Relaxed surfaces of Co2OsSi4 (I41/a)

Miller indices refer to the conventional cell with roughly a = 5.3 Å, c = 13.0 Å. A slab's termination, or an adsorbate's site, needn't be the most stable one. Unless it was free, the lattice is the bulk crystal's, which may come from another functional.

A (103) slab (16 Co, 8 Os and 32 Si atoms), relaxed in r2SCAN:
56
Lattice="5.2475 0 0 -2.6237 10.238 0 0 0 27.5483" pbc="T T F"
Si 2.698 1.635 7.587
Si -0.277 8.54 7.614
Si 0.221 5.395 8.049
Co 1.248 10.052 8.27
Os 1.291 3.322 8.384
Si -0.424 1.787 8.634
Co -1.387 6.81 8.626
Co 3.941 3.854 8.912
Os 1.259 7.445 9.131
Co 1.382 0.672 9.331
Si -2.134 8.864 9.276
Si 2.307 5.311 9.397
Si 2.392 2.524 10.285
Si 0.538 9.645 10.264
Si 0.168 4.12 10.546
Si -0.546 7.169 10.647
Si 0.264 1.264 11.27
Co 1.293 5.882 11.483
Si 2.068 7.941 11.587
Os -1.32 9.421 11.69
Co 3.941 2.725 11.865
Co 1.307 9.965 12.369
Os 1.308 3.296 12.489
Si 3.172 4.761 12.592
Co -1.318 6.837 12.696
Si 2.398 1.221 12.939
Si 0.546 5.567 13.553
Si -0.244 8.623 13.649
Si 0.244 0.054 13.9
Si -0.546 3.11 13.996
Si 2.85 7.456 14.61
Co 1.318 1.84 14.853
Si 2.075 3.916 14.956
Os -1.308 5.381 15.059
Co 1.317 8.95 15.179
Co 1.307 5.952 15.683
Os -1.304 9.494 15.858
Si 3.179 0.736 15.961
Co 3.954 2.795 16.066
Si -0.264 7.413 16.278
Si 0.546 1.508 16.901
Si -0.168 4.557 17.002
Si 2.856 6.153 17.263
Si 2.086 9.271 17.285
Si 2.94 3.366 18.152
Co -1.382 8.005 18.217
Si -0.49 10.051 18.273
Os 3.988 1.232 18.418
Co 1.307 4.823 18.637
Co 1.387 1.867 18.922
Si 0.424 6.89 18.914
Os -1.291 5.356 19.165
Co 1.376 8.863 19.278
Si -0.221 3.282 19.499
Si 0.277 0.137 19.935
Si 2.549 7.042 19.961

A (112) slab (16 Co, 8 Os and 32 Si atoms), relaxed in r2SCAN:
56
Lattice="7.4211 0 0 0 7.5252 0 0 0 26.6755" pbc="T T F"
Co 4.622 3.654 7.421
Si 6.811 4.116 7.424
Si 2.883 4.954 7.378
Co 2.948 7.265 7.652
Si 4.081 1.597 7.916
Si 1.12 0.746 8.377
Os 0.874 5.713 8.433
Os 6.468 1.972 8.465
Si 6.375 7.037 8.579
Si 5.118 4.13 9.424
Si 2.957 6.261 9.618
Co 4.649 0.218 9.721
Si 0.409 3.762 9.705
Co 2.764 3.992 9.654
Co 0.943 1.755 10.507
Si 3.346 1.977 10.456
Co 6.5 5.521 10.547
Si 0.693 7.017 10.728
Si 5.969 1.78 10.766
Os 2.778 0.053 11.733
Os 4.651 3.809 11.716
Si 2.527 4.903 11.738
Si 4.864 6.421 11.733
Si 1.478 2.132 12.634
Si 6.725 4.424 12.7
Co 6.506 2.152 12.898
Co 0.925 5.911 12.91
Si 4.092 1.908 13.043
Si 7.04 0.128 13.633
Co 2.786 3.651 13.766
Co 4.626 7.41 13.778
Si 4.407 5.137 13.976
Si 2.232 7.429 14.042
Os 0.933 1.984 14.943
Si 6.268 3.14 14.943
Si 1.184 4.658 14.938
Os 6.481 5.752 14.96
Si 5.163 0.257 15.909
Si 3.018 2.544 15.947
Co 4.631 4.041 16.128
Si 0.364 0.06 16.219
Co 2.768 0.281 16.168
Co 6.483 1.818 16.954
Co 0.946 5.57 17.022
Si 3.301 5.799 16.97
Si 0.753 3.301 17.058
Si 6.014 5.432 17.251
Si 4.757 2.525 18.097
Os 4.664 0.065 18.211
Os 2.837 3.849 18.242
Si 2.591 1.291 18.299
Si 7.05 0.44 18.759
Co 0.762 2.297 19.024
Si 0.827 4.608 19.298
Si 4.32 5.446 19.251
Co 6.51 5.908 19.255

A (123) slab (20 Co, 10 Os and 40 Si atoms), relaxed in r2SCAN:
70
Lattice="7.5252 0 0 -1.8296 11.5902 0 0 0 24.0675" pbc="T T F"
Si 1.451 4.511 7.415
Si 2.319 10.415 7.631
Si 0.156 6.433 7.651
Os 4.785 10.339 7.732
Si 3.273 2.053 7.779
Co 1.134 2.456 7.798
Co 2.569 6.339 7.833
Si 1.059 0.133 8.145
Co 6.629 4.508 8.057
Si 3.587 8.319 8.15
Os 1.056 8.527 8.188
Co 4.866 0.706 8.404
Si 4.445 5.272 8.383
Si 6.607 2.111 8.559
Si -0.949 9.339 9.088
Os 4.708 3.165 9.596
Co 0.788 10.824 9.594
Si 2.12 3.328 9.664
Si 1.591 6.858 9.804
Co -0.686 7.017 9.785
Si 4.603 11.399 9.77
Co 4.605 9.026 10.122
Si -0.726 4.626 10.202
Si 3.581 1.105 10.284
Os 0.949 1.309 10.251
Co 3.062 5.245 10.347
Si 2.321 9.363 10.264
Si 4.811 6.717 10.688
Si 6.578 2.252 11.284
Co 0.807 3.702 11.632
Si 4.57 4.264 11.743
Si 0.233 7.836 11.718
Si -0.242 11.191 11.748
Os 2.902 7.604 11.798
Co 4.994 11.456 11.935
Co 4.568 1.932 12.133
Si 2.278 2.197 12.32
Si 1.804 5.552 12.349
Os -0.866 5.784 12.27
Si 4.992 9.124 12.325
Co 1.229 9.687 12.435
Si 2.984 11.136 12.784
Si 4.75 6.671 13.379
Co -1.025 8.144 13.721
Os 2.918 0.489 13.817
Si 0.285 0.693 13.783
Si -0.285 4.025 13.804
Co 4.957 4.362 13.945
Si 2.762 8.763 13.865
Si 4.959 1.989 14.298
Co 2.722 6.371 14.282
Si 0.445 6.53 14.263
Si -0.083 10.061 14.404
Co 1.248 2.564 14.474
Os 4.854 10.223 14.472
Si 2.986 4.05 14.979
Si 2.955 11.277 15.509
Co 6.526 1.092 15.663
Si 5.117 8.117 15.684
Si 2.807 1.665 15.922
Os 0.98 4.861 15.88
Si 5.975 5.07 15.917
Co 2.933 8.88 16.01
Co -0.533 7.049 16.234
Os 4.777 3.049 16.335
Co 0.902 10.932 16.269
Si -1.236 11.335 16.288
Si -0.282 2.973 16.436
Si 1.88 6.956 16.416
Si 0.586 8.877 16.652

A (101) slab (12 Co, 6 Os and 24 Si atoms), relaxed in r2SCAN with the first 14 atoms held:
42
Lattice="5.2475 0 0 -2.6237 7.053 0 0 0 28.0715" pbc="T T F"
Si 2.862 1.381 12.068
Co 3.936 3.41 12.061
Co 1.312 4.84 12.634
Si 2.385 6.869 12.626
Si 0.55 2.97 13.555
Co 1.312 0.825 13.851
Si 3.174 4.126 14.018
Si 0.238 6.302 14.041
Os 3.936 1.63 14.174
Os 1.312 4.668 15.392
Si 2.074 2.172 15.547
Si 2.385 7.049 15.525
Co -1.312 5.473 15.714
Si -0.55 3.327 16.011
Si 2.401 4.391 7.456
Co -1.142 5.954 7.471
Si 0.669 0.979 7.788
Co 1.557 6.57 7.791
Si 0.475 4.955 8.808
Si 3.024 1.208 8.867
Co 1.299 2.744 8.993
Os 3.872 3.6 9.219
Si -2.077 5.964 9.371
Os 1.266 6.661 10.534
Si -0.285 1.945 10.552
Si 2.052 3.987 10.73
Co 1.268 0.379 10.903
Si -0.54 5.306 11.25
Co 3.937 1.445 16.93
Si 0.243 6.463 16.984
Co 1.293 2.897 17.491
Si 2.407 4.92 17.494
Si 0.525 0.998 18.381
Si 3.168 2.309 18.78
Co -1.297 5.923 18.766
Si 0.272 4.366 18.983
Os 1.332 6.683 19.124
Os 1.318 2.63 20.21
Si 2.063 0.399 20.298
Si 2.302 4.87 20.308
Co -1.234 3.5 20.353
Si 4.6 1.412 20.7
